Relaxed structures from a DFT study of Ar on Ru's site at the basal ⟨a⟩ edge dislocation in Ru (P63/mmc)

They can include metastable forms and reference structures, such as a clean host or a free molecule. Learned potentials proposed many of the starting structures, and made any amorphous part.

The defect in the dipole's cell (ArRu743), relaxed in PBEsol with the first 500 atoms held:
744
Lattice="41.8698 0 0 0.0729 25.5336 2.3305 0 0 9.3219" pbc="T T T"
Ru 9.901 5.577 0.554
Ru 4.471 1.298 0.74
Ru 15.733 1.311 0.733
Ru 7.262 1.406 0.698
Ru 10.095 1.443 0.69
Ru 12.938 1.419 0.696
Ru 4.173 5.471 0.749
Ru 16.022 5.474 0.738
Ru 7.103 5.578 0.681
Ru 13.245 5.621 0.669
Ru 21.319 1.009 0.784
Ru 40.768 1.008 0.784
Ru 1.676 1.15 0.764
Ru 18.534 1.159 0.763
Ru 26.981 4.971 0.786
Ru 35.134 4.976 0.785
Ru 24.264 5.072 0.781
Ru 37.849 5.077 0.781
Ru 21.541 5.201 0.775
Ru 40.57 5.202 0.775
Ru 1.43 5.335 0.768
Ru 18.815 5.339 0.767
Ru 8.628 3.496 1.405
Ru 11.547 3.532 1.365
Ru 0.19 3.17 1.537
Ru 20.036 3.173 1.536
Ru 2.963 3.311 1.514
Ru 17.249 3.324 1.504
Ru 5.788 3.47 1.456
Ru 14.428 3.473 1.461
Ru 31.063 7.032 1.546
Ru 25.691 7.139 1.548
Ru 28.376 7.061 1.546
Ru 33.751 7.065 1.547
Ru 36.436 7.144 1.549
Ru 23.187 11.537 1.545
Ru 38.963 11.541 1.546
Ru 22.799 3.031 1.552
Ru 39.3 3.033 1.553
Ru 23.013 7.254 1.551
Ru 39.115 7.257 1.551
Ru 20.35 7.39 1.56
Ru 41.782 7.389 1.557
Ru 2.553 7.53 1.575
Ru 17.712 7.539 1.58
Ru 5.15 7.698 1.622
Ru 15.136 7.723 1.636
Ru 20.576 11.691 1.563
Ru 41.578 11.687 1.561
Ru 2.316 11.837 1.58
Ru 17.971 11.848 1.583
Ru 4.92 11.984 1.602
Ru 15.368 11.998 1.605
Ru 7.533 12.089 1.621
Ru 10.146 12.115 1.636
Ru 12.755 12.094 1.623
Ru 20.738 16.004 1.55
Ru 41.43 16 1.55
Ru 2.19 16.139 1.56
Ru 18.112 16.15 1.561
Ru 4.835 16.262 1.568
Ru 7.493 16.35 1.574
Ru 15.468 16.273 1.569
Ru 10.153 16.38 1.577
Ru 12.812 16.356 1.575
Ru 7.663 7.888 1.708
Ru 12.62 7.874 1.74
Ru 10.159 7.818 1.769
Ru 11.422 5.6 2.842
Ru 8.68 5.588 2.918
Ru 8.665 1.425 3.028
Ru 11.523 1.447 3.008
Ru 14.332 1.374 3.049
Ru 5.598 5.536 3.048
Ru 0.287 1.079 3.105
Ru 19.927 1.083 3.104
Ru 3.072 1.224 3.084
Ru 17.135 1.235 3.081
Ru 5.876 1.366 3.051
Ru 28.34 4.937 3.118
Ru 33.775 4.941 3.117
Ru 25.622 5.018 3.114
Ru 36.492 5.023 3.114
Ru 22.904 5.135 3.109
Ru 39.209 5.138 3.109
Ru 0.062 5.268 3.103
Ru 20.179 5.269 3.102
Ru 2.804 5.402 3.094
Ru 17.424 5.408 3.087
Ru 14.637 5.551 3.055
Ru 28.409 9.181 3.082
Ru 31.069 9.156 3.08
Ru 33.728 9.185 3.083
Ru 25.753 9.265 3.088
Ru 36.386 9.271 3.089
Ru 23.11 9.389 3.096
Ru 39.031 9.393 3.096
Ru 20.483 9.535 3.108
Ru 41.662 9.532 3.106
Ru 2.405 9.682 3.123
Ru 17.877 9.694 3.126
Ru 20.646 13.848 3.094
Ru 41.514 13.845 3.095
Ru 2.259 13.991 3.11
Ru 18.035 14.002 3.112
Ru 4.883 14.128 3.126
Ru 15.413 14.139 3.127
Ru 7.516 14.218 3.138
Ru 12.781 14.225 3.141
Ru 10.149 14.255 3.145
Ru 2.106 18.274 3.105
Ru 18.208 18.285 3.106
Ru 4.784 18.389 3.108
Ru 15.529 18.399 3.109
Ru 7.47 18.469 3.11
Ru 10.157 18.503 3.111
Ru 12.845 18.476 3.11
Ru 1.918 22.499 3.104
Ru 18.419 22.509 3.104
Ru 4.67 22.621 3.091
Ru 15.664 22.633 3.09
Ru 7.418 22.709 3.08
Ru 10.166 22.745 3.076
Ru 12.916 22.717 3.08
Ru 4.992 9.849 3.151
Ru 15.295 9.866 3.158
Ru 7.577 9.971 3.202
Ru 10.145 9.992 3.228
Ru 12.716 9.982 3.209
Ru 10.095 3.496 3.707
Ru 12.965 3.523 3.729
Ru 4.374 3.387 3.818
Ru 15.847 3.402 3.819
Ru 7.219 3.535 3.766
Ru 6.004 24.78 3.836
Ru 14.339 24.794 3.835
Ru 8.776 24.852 3.818
Ru 11.563 24.857 3.816
Ru 24.178 2.965 3.89
Ru 37.924 2.969 3.89
Ru 21.42 3.101 3.875
Ru 40.679 3.101 3.876
Ru 1.574 3.241 3.858
Ru 18.645 3.248 3.851
Ru 29.719 7.038 3.877
Ru 32.407 7.041 3.877
Ru 27.032 7.095 3.877
Ru 35.094 7.098 3.878
Ru 24.351 7.192 3.88
Ru 37.776 7.198 3.88
Ru 21.679 7.32 3.885
Ru 40.451 7.322 3.884
Ru 1.236 7.458 3.894
Ru 19.028 7.463 3.896
Ru 3.858 7.61 3.922
Ru 16.419 7.627 3.931
Ru 24.496 11.463 3.868
Ru 37.652 11.47 3.869
Ru 21.881 11.614 3.884
Ru 40.271 11.614 3.884
Ru 1.012 11.762 3.901
Ru 19.273 11.769 3.903
Ru 3.618 11.914 3.922
Ru 16.671 11.926 3.925
Ru 6.225 12.043 3.942
Ru 14.065 12.057 3.946
Ru 0.873 16.07 3.886
Ru 19.427 16.079 3.886
Ru 3.511 16.205 3.895
Ru 16.792 16.215 3.895
Ru 6.163 16.311 3.901
Ru 14.141 16.321 3.902
Ru 8.823 16.374 3.906
Ru 11.482 16.376 3.906
Ru 0.649 20.329 3.881
Ru 19.677 20.339 3.882
Ru 3.369 20.455 3.876
Ru 16.955 20.466 3.876
Ru 6.086 20.557 3.871
Ru 8.803 20.618 3.868
Ru 11.521 20.618 3.868
Ru 14.239 20.567 3.871
Ru 0.451 24.524 3.873
Ru 19.899 24.53 3.872
Ru 3.228 24.663 3.855
Ru 17.116 24.674 3.852
Ru 6.408 7.809 3.983
Ru 13.884 7.835 4.021
Ru 8.841 12.116 3.961
Ru 11.449 12.112 3.962
Ru 8.9 7.882 4.086
Ru 11.399 7.853 4.086
Ru 10.269 5.571 5.209
Ru 13.051 5.58 5.301
Ru 21.319 1.009 5.445
Ru 40.768 1.008 5.445
Ru 1.677 1.151 5.426
Ru 18.533 1.158 5.423
Ru 4.471 1.296 5.399
Ru 15.732 1.314 5.398
Ru 7.263 1.408 5.362
Ru 10.099 1.441 5.35
Ru 12.938 1.415 5.354
Ru 26.981 4.971 5.446
Ru 35.133 4.976 5.447
Ru 24.264 5.072 5.442
Ru 37.85 5.078 5.442
Ru 21.542 5.2 5.436
Ru 40.57 5.203 5.437
Ru 1.424 5.335 5.429
Ru 18.805 5.34 5.428
Ru 4.2 5.466 5.408
Ru 16.055 5.485 5.403
Ru 6.974 5.611 5.356
Ru 27.08 9.217 5.416
Ru 29.738 9.161 5.411
Ru 32.398 9.161 5.412
Ru 35.058 9.222 5.416
Ru 24.429 9.324 5.422
Ru 37.711 9.328 5.423
Ru 21.794 9.461 5.431
Ru 40.349 9.462 5.431
Ru 1.101 9.605 5.444
Ru 19.177 9.613 5.447
Ru 21.949 13.77 5.415
Ru 40.21 13.77 5.416
Ru 0.951 13.918 5.433
Ru 19.341 13.926 5.434
Ru 3.57 14.062 5.449
Ru 0.77 18.21 5.434
Ru 19.542 18.219 5.433
Ru 3.444 18.335 5.437
Ru 16.87 18.346 5.438
Ru 6.126 18.435 5.439
Ru 14.188 18.442 5.44
Ru 8.813 18.493 5.441
Ru 11.502 18.498 5.441
Ru 0.54 22.431 5.442
Ru 19.799 22.439 5.442
Ru 3.295 22.563 5.428
Ru 17.041 22.574 5.428
Ru 6.044 22.671 5.416
Ru 8.793 22.734 5.408
Ru 11.54 22.739 5.406
Ru 14.29 22.681 5.415
Ru 3.703 9.761 5.466
Ru 16.585 9.782 5.469
Ru 6.28 9.925 5.505
Ru 14.003 9.938 5.516
Ru 16.725 14.076 5.45
Ru 6.198 14.183 5.463
Ru 8.833 14.246 5.474
Ru 14.098 14.19 5.466
Ru 11.465 14.251 5.474
Ru 8.864 9.995 5.552
Ru 11.425 9.997 5.553
Ru 8.654 3.524 6.037
Ru 5.778 3.46 6.131
Ru 11.563 3.492 6.06
Ru 14.411 3.491 6.104
Ru 10.173 24.868 6.145
Ru 22.8 3.03 6.213
Ru 39.301 3.033 6.214
Ru 0.189 3.17 6.199
Ru 20.034 3.174 6.195
Ru 2.968 3.313 6.171
Ru 17.253 3.323 6.17
Ru 31.063 7.032 6.207
Ru 25.691 7.139 6.209
Ru 28.375 7.061 6.207
Ru 33.75 7.065 6.208
Ru 36.436 7.144 6.209
Ru 23.013 7.254 6.212
Ru 39.115 7.258 6.212
Ru 20.35 7.39 6.219
Ru 41.782 7.389 6.219
Ru 2.556 7.528 6.234
Ru 17.717 7.541 6.242
Ru 23.187 11.538 6.206
Ru 38.963 11.541 6.207
Ru 20.576 11.691 6.224
Ru 41.578 11.687 6.222
Ru 2.316 11.837 6.241
Ru 17.971 11.849 6.244
Ru 20.739 16.005 6.21
Ru 41.43 15.999 6.211
Ru 2.19 16.139 6.221
Ru 18.112 16.15 6.222
Ru 4.835 16.262 6.229
Ru 7.493 16.349 6.235
Ru 15.468 16.273 6.23
Ru 10.152 16.38 6.238
Ru 12.812 16.356 6.235
Ru 2.01 20.394 6.209
Ru 18.316 20.404 6.209
Ru 4.727 20.509 6.204
Ru 15.597 20.52 6.204
Ru 7.445 20.594 6.2
Ru 10.162 20.626 6.198
Ru 12.879 20.6 6.2
Ru 21.291 24.456 6.213
Ru 40.931 24.453 6.213
Ru 1.84 24.595 6.194
Ru 18.507 24.604 6.193
Ru 4.617 24.726 6.174
Ru 15.727 24.736 6.174
Ru 7.388 24.823 6.159
Ru 12.949 24.831 6.153
Ru 5.148 7.696 6.282
Ru 15.139 7.734 6.302
Ru 4.92 11.984 6.263
Ru 15.369 11.998 6.266
Ru 7.533 12.088 6.28
Ru 10.145 12.115 6.297
Ru 12.755 12.094 6.286
Ru 10.139 7.82 6.431
Ru 7.669 7.877 6.381
Ru 12.633 7.89 6.387
Ru 8.727 5.606 7.514
Ru 11.46 5.591 7.553
Ru 3.073 1.223 7.745
Ru 17.135 1.237 7.741
Ru 5.872 1.363 7.715
Ru 8.673 1.441 7.674
Ru 11.529 1.432 7.689
Ru 14.325 1.382 7.705
Ru 5.578 5.539 7.727
Ru 14.614 5.551 7.693
Ru 28.409 9.181 7.743
Ru 31.068 9.156 7.74
Ru 33.728 9.184 7.744
Ru 25.753 9.266 7.749
Ru 7.418 22.709 7.742
Ru 10.167 22.744 7.737
Ru 12.915 22.716 7.74
Ru 0.286 1.079 7.766
Ru 19.926 1.083 7.765
Ru 28.34 4.937 7.779
Ru 33.775 4.941 7.779
Ru 25.622 5.018 7.775
Ru 36.492 5.023 7.775
Ru 22.904 5.135 7.77
Ru 39.209 5.138 7.77
Ru 0.06 5.268 7.764
Ru 20.178 5.269 7.763
Ru 2.807 5.401 7.752
Ru 17.427 5.41 7.752
Ru 36.386 9.271 7.75
Ru 23.109 9.389 7.757
Ru 39.031 9.393 7.757
Ru 20.483 9.535 7.768
Ru 41.662 9.532 7.768
Ru 2.405 9.682 7.783
Ru 17.878 9.694 7.788
Ru 4.992 9.846 7.812
Ru 15.296 9.871 7.82
Ru 20.646 13.849 7.755
Ru 41.515 13.844 7.756
Ru 2.259 13.991 7.771
Ru 18.035 14.002 7.772
Ru 4.883 14.127 7.786
Ru 15.413 14.14 7.789
Ru 7.516 14.219 7.8
Ru 12.781 14.225 7.801
Ru 10.149 14.255 7.806
Ru 2.105 18.275 7.767
Ru 18.207 18.285 7.767
Ru 4.785 18.389 7.769
Ru 15.53 18.399 7.77
Ru 7.469 18.47 7.771
Ru 10.158 18.503 7.772
Ru 12.845 18.476 7.771
Ru 1.919 22.499 7.765
Ru 18.419 22.508 7.765
Ru 4.671 22.622 7.751
Ru 15.664 22.633 7.752
Ru 7.572 9.978 7.861
Ru 10.147 9.992 7.889
Ru 12.711 9.979 7.872
Ru 7.233 3.523 8.403
Ru 10.09 3.501 8.373
Ru 12.978 3.547 8.415
Ru 21.419 3.101 8.536
Ru 40.678 3.101 8.538
Ru 1.576 3.241 8.517
Ru 18.647 3.249 8.515
Ru 4.365 3.387 8.488
Ru 15.836 3.402 8.469
Ru 29.719 7.039 8.538
Ru 32.407 7.04 8.538
Ru 27.032 7.094 8.539
Ru 35.094 7.1 8.539
Ru 24.351 7.193 8.541
Ru 37.776 7.197 8.541
Ru 21.679 7.32 8.545
Ru 40.451 7.322 8.545
Ru 24.496 11.464 8.529
Ru 37.652 11.469 8.53
Ru 21.881 11.613 8.545
Ru 40.271 11.614 8.545
Ru 0.873 16.071 8.547
Ru 19.428 16.078 8.547
Ru 0.649 20.33 8.542
Ru 19.678 20.338 8.543
Ru 3.37 20.455 8.537
Ru 16.956 20.466 8.537
Ru 6.086 20.557 8.532
Ru 8.803 20.615 8.529
Ru 11.521 20.622 8.529
Ru 14.238 20.566 8.532
Ru 0.45 24.524 8.534
Ru 19.899 24.531 8.533
Ru 3.229 24.663 8.515
Ru 17.116 24.675 8.513
Ru 6.003 24.781 8.498
Ru 8.778 24.85 8.479
Ru 14.338 24.793 8.495
Ru 11.565 24.858 8.479
Ru 24.178 2.964 8.551
Ru 37.923 2.969 8.551
Ru 1.237 7.458 8.554
Ru 19.03 7.463 8.559
Ru 3.858 7.607 8.583
Ru 16.42 7.631 8.595
Ru 1.012 11.762 8.562
Ru 19.273 11.769 8.564
Ru 3.618 11.912 8.583
Ru 16.671 11.928 8.587
Ru 6.224 12.047 8.604
Ru 8.841 12.112 8.62
Ru 11.449 12.118 8.625
Ru 14.064 12.053 8.607
Ru 3.511 16.204 8.556
Ru 16.792 16.216 8.557
Ru 6.163 16.312 8.562
Ru 14.141 16.32 8.564
Ru 8.823 16.373 8.567
Ru 11.483 16.377 8.567
Ru 6.411 7.811 8.66
Ru 13.888 7.837 8.66
Ru 8.905 7.877 8.739
Ru 11.405 7.865 8.753
Ru 27.08 9.218 10.076
Ru 29.738 9.159 10.072
Ru 32.398 9.162 10.073
Ru 35.058 9.221 10.077
Ru 24.429 9.323 10.083
Ru 37.71 9.328 10.084
Ru 21.794 9.461 10.093
Ru 40.349 9.461 10.092
Ru 1.102 9.605 10.105
Ru 19.177 9.613 10.107
Ru 3.701 9.763 10.126
Ru 16.581 9.779 10.133
Ru 21.949 13.771 10.076
Ru 40.21 13.77 10.077
Ru 0.951 13.918 10.094
Ru 19.341 13.926 10.095
Ru 3.57 14.063 10.11
Ru 16.725 14.075 10.112
Ru 6.198 14.181 10.124
Ru 8.833 14.248 10.134
Ru 11.465 14.249 10.136
Ru 14.098 14.192 10.126
Ru 0.77 18.21 10.094
Ru 19.542 18.219 10.095
Ru 3.444 18.335 10.098
Ru 16.87 18.346 10.099
Ru 6.126 18.434 10.101
Ru 14.188 18.444 10.101
Ru 8.813 18.495 10.102
Ru 11.502 18.497 10.102
Ru 0.54 22.431 10.102
Ru 19.8 22.439 10.104
Ru 3.295 22.563 10.089
Ru 17.041 22.575 10.089
Ru 6.044 22.671 10.077
Ru 8.793 22.735 10.068
Ru 11.541 22.739 10.069
Ru 14.289 22.68 10.076
Ru 6.283 9.923 10.167
Ru 14.004 9.938 10.177
Ru 8.863 10.001 10.21
Ru 11.424 9.991 10.218
Ru 4.617 24.724 10.837
Ru 15.725 24.739 10.833
Ru 7.392 24.823 10.816
Ru 12.953 24.833 10.817
Ru 10.167 24.869 10.807
Ru 2.01 20.394 10.87
Ru 18.316 20.404 10.87
Ru 4.728 20.509 10.865
Ru 15.597 20.52 10.865
Ru 7.445 20.593 10.861
Ru 10.162 20.626 10.859
Ru 12.88 20.6 10.861
Ru 21.292 24.456 10.874
Ru 40.932 24.453 10.874
Ru 1.84 24.595 10.855
Ru 18.506 24.604 10.854
Ru 29.664 0.628 0.799
Ru 32.429 0.637 0.801
Ru 26.876 0.744 0.8
Ru 35.223 0.757 0.799
Ru 24.093 0.876 0.793
Ru 37.999 0.881 0.793
Ru 29.7 4.907 0.783
Ru 32.413 4.912 0.783
Ru 28.436 11.302 1.531
Ru 31.073 11.274 1.526
Ru 33.71 11.305 1.532
Ru 25.806 11.401 1.537
Ru 36.341 11.409 1.538
Ru 31.077 15.519 1.512
Ru 33.657 15.549 1.518
Ru 28.504 15.554 1.51
Ru 25.931 15.692 1.536
Ru 36.228 15.705 1.538
Ru 23.344 15.848 1.544
Ru 38.819 15.851 1.547
Ru 28.312 2.806 1.563
Ru 31.05 2.756 1.565
Ru 33.792 2.814 1.561
Ru 25.558 2.906 1.558
Ru 36.546 2.914 1.559
Ru 31.071 17.595 2.999
Ru 28.613 17.659 3.032
Ru 33.545 17.679 3.026
Ru 31.04 0.614 3.126
Ru 28.28 0.669 3.135
Ru 33.824 0.687 3.132
Ru 25.486 0.806 3.127
Ru 36.609 0.815 3.126
Ru 22.703 0.945 3.118
Ru 39.387 0.946 3.118
Ru 31.057 4.901 3.111
Ru 28.46 13.433 3.064
Ru 31.078 13.388 3.063
Ru 33.694 13.439 3.068
Ru 25.853 13.543 3.071
Ru 36.302 13.553 3.073
Ru 23.253 13.693 3.081
Ru 38.904 13.696 3.084
Ru 26.083 17.84 3.066
Ru 36.084 17.854 3.073
Ru 23.495 18.003 3.09
Ru 38.679 18.005 3.095
Ru 20.864 18.145 3.1
Ru 41.316 18.138 3.101
Ru 29.465 21.967 3.122
Ru 32.778 21.989 3.141
Ru 26.714 22.102 3.145
Ru 35.516 22.109 3.142
Ru 23.911 22.233 3.122
Ru 38.303 22.235 3.124
Ru 21.165 22.371 3.114
Ru 41.046 22.366 3.113
Ru 29.787 15.503 3.833
Ru 32.371 15.51 3.835
Ru 26.937 2.848 3.89
Ru 29.684 2.773 3.893
Ru 32.418 2.78 3.891
Ru 35.168 2.858 3.889
Ru 27.12 11.343 3.864
Ru 29.753 11.278 3.858
Ru 32.392 11.281 3.859
Ru 35.027 11.349 3.866
Ru 27.216 15.606 3.851
Ru 34.943 15.619 3.86
Ru 24.64 15.771 3.871
Ru 37.52 15.779 3.873
Ru 22.043 15.926 3.879
Ru 40.123 15.925 3.88
Ru 27.774 19.903 3.926
Ru 34.443 19.911 3.93
Ar 31.077 20.047 3.941
Ru 25.097 20.075 3.894
Ru 37.102 20.079 3.892
Ru 22.371 20.2 3.888
Ru 39.828 20.197 3.888
Ru 31.117 23.962 3.905
Ru 28.266 24.107 3.902
Ru 33.981 24.129 3.9
Ru 25.451 24.252 3.891
Ru 36.78 24.26 3.892
Ru 22.668 24.392 3.885
Ru 39.558 24.392 3.885
Ru 32.311 17.582 5.348
Ru 29.701 4.905 5.443
Ru 32.413 4.906 5.443
Ru 29.767 13.395 5.394
Ru 32.387 13.398 5.393
Ru 27.153 13.48 5.397
Ru 34.999 13.494 5.401
Ru 24.553 13.618 5.407
Ru 37.602 13.623 5.408
Ru 29.848 17.564 5.359
Ru 27.353 17.749 5.369
Ru 34.805 17.779 5.396
Ru 24.799 17.926 5.414
Ru 37.371 17.933 5.419
Ru 22.185 18.075 5.426
Ru 39.992 18.072 5.428
Ru 22.543 22.301 5.448
Ru 39.67 22.299 5.447
Ru 29.668 0.633 5.46
Ru 32.43 0.642 5.46
Ru 26.881 0.737 5.457
Ru 35.221 0.754 5.456
Ru 24.094 0.875 5.453
Ru 37.999 0.881 5.453
Ru 28.146 21.989 5.484
Ru 34.082 22.016 5.472
Ru 25.304 22.165 5.459
Ru 36.917 22.17 5.461
Ru 31.144 21.926 5.61
Ru 28.311 2.803 6.222
Ru 31.051 2.763 6.227
Ru 33.793 2.812 6.223
Ru 25.559 2.906 6.217
Ru 36.547 2.916 6.218
Ru 28.435 11.302 6.191
Ru 31.073 11.267 6.192
Ru 33.711 11.309 6.193
Ru 25.805 11.4 6.198
Ru 36.341 11.407 6.2
Ru 28.503 15.54 6.169
Ru 31.082 15.474 6.164
Ru 33.651 15.562 6.176
Ru 25.928 15.687 6.197
Ru 36.23 15.7 6.199
Ru 23.343 15.848 6.205
Ru 38.819 15.853 6.207
Ru 26.459 20.002 6.238
Ru 35.74 20.014 6.241
Ru 23.725 20.133 6.221
Ru 38.474 20.133 6.222
Ru 21.022 20.269 6.216
Ru 41.175 20.262 6.216
Ru 32.535 24.055 6.233
Ru 26.864 24.166 6.222
Ru 35.376 24.181 6.223
Ru 24.059 24.322 6.218
Ru 38.17 24.325 6.218
Ru 33.059 19.83 6.349
Ru 29.706 24.008 6.256
Ru 29.159 19.799 6.384
Ru 31.034 17.667 7.625
Ru 28.46 13.431 7.729
Ru 31.077 13.395 7.726
Ru 33.692 13.437 7.73
Ru 25.853 13.542 7.732
Ru 36.3 13.553 7.735
Ru 23.252 13.694 7.743
Ru 38.904 13.697 7.744
Ru 28.591 17.622 7.696
Ru 33.551 17.643 7.709
Ru 26.08 17.843 7.725
Ru 36.074 17.858 7.734
Ru 31.046 0.622 7.794
Ru 28.272 0.678 7.785
Ru 33.823 0.697 7.793
Ru 25.484 0.81 7.785
Ru 36.612 0.821 7.784
Ru 22.703 0.944 7.779
Ru 39.387 0.945 7.779
Ru 31.057 4.898 7.773
Ru 23.495 18.004 7.752
Ru 38.678 18.004 7.754
Ru 20.865 18.144 7.761
Ru 41.316 18.139 7.763
Ru 32.687 21.964 7.819
Ru 26.702 22.095 7.795
Ru 35.518 22.105 7.803
Ru 23.924 22.231 7.785
Ru 38.294 22.234 7.783
Ru 21.164 22.371 7.774
Ru 41.046 22.365 7.774
Ru 29.638 21.866 7.87
Ru 27.119 11.346 8.525
Ru 29.755 11.281 8.522
Ru 32.391 11.281 8.522
Ru 35.027 11.354 8.527
Ru 29.795 15.511 8.495
Ru 32.357 15.518 8.498
Ru 27.209 15.6 8.522
Ru 34.941 15.622 8.523
Ru 24.639 15.769 8.53
Ru 37.521 15.777 8.533
Ru 22.043 15.927 8.54
Ru 40.121 15.925 8.54
Ru 22.372 20.202 8.548
Ru 39.819 20.199 8.548
Ru 22.67 24.391 8.544
Ru 39.555 24.391 8.545
Ru 29.68 2.775 8.556
Ru 32.421 2.78 8.557
Ru 26.936 2.852 8.551
Ru 35.169 2.861 8.551
Ru 27.817 19.93 8.593
Ru 34.298 19.973 8.596
Ru 25.099 20.071 8.559
Ru 37.117 20.071 8.558
Ru 31.125 24.004 8.59
Ru 28.286 24.084 8.551
Ru 33.972 24.124 8.554
Ru 25.454 24.252 8.551
Ru 36.779 24.26 8.551
Ru 31.535 19.861 8.714
Ru 29.876 17.632 9.964
Ru 32.286 17.622 10.008
Ru 27.349 17.756 10.038
Ru 34.809 17.772 10.037
Ru 29.769 13.406 10.056
Ru 32.384 13.412 10.058
Ru 27.156 13.482 10.062
Ru 34.999 13.489 10.061
Ru 24.553 13.618 10.068
Ru 37.602 13.625 10.07
Ru 24.801 17.928 10.073
Ru 37.371 17.937 10.079
Ru 22.185 18.074 10.087
Ru 39.992 18.071 10.089
Ru 28.106 22.023 10.134
Ru 34.114 22.063 10.143
Ru 25.307 22.169 10.123
Ru 36.913 22.17 10.12
Ru 22.54 22.301 10.108
Ru 39.673 22.3 10.108
Ru 31.13 21.876 10.239
Ru 29.121 19.814 10.867
Ru 33.089 19.844 10.889
Ru 26.449 20.003 10.909
Ru 35.746 20.01 10.896
Ru 23.722 20.134 10.882
Ru 38.477 20.136 10.883
Ru 21.022 20.268 10.877
Ru 41.176 20.262 10.876
Ru 29.687 24.043 10.886
Ru 32.542 24.048 10.891
Ru 26.852 24.186 10.883
Ru 35.387 24.202 10.886
Ru 24.058 24.323 10.879
Ru 38.169 24.326 10.879
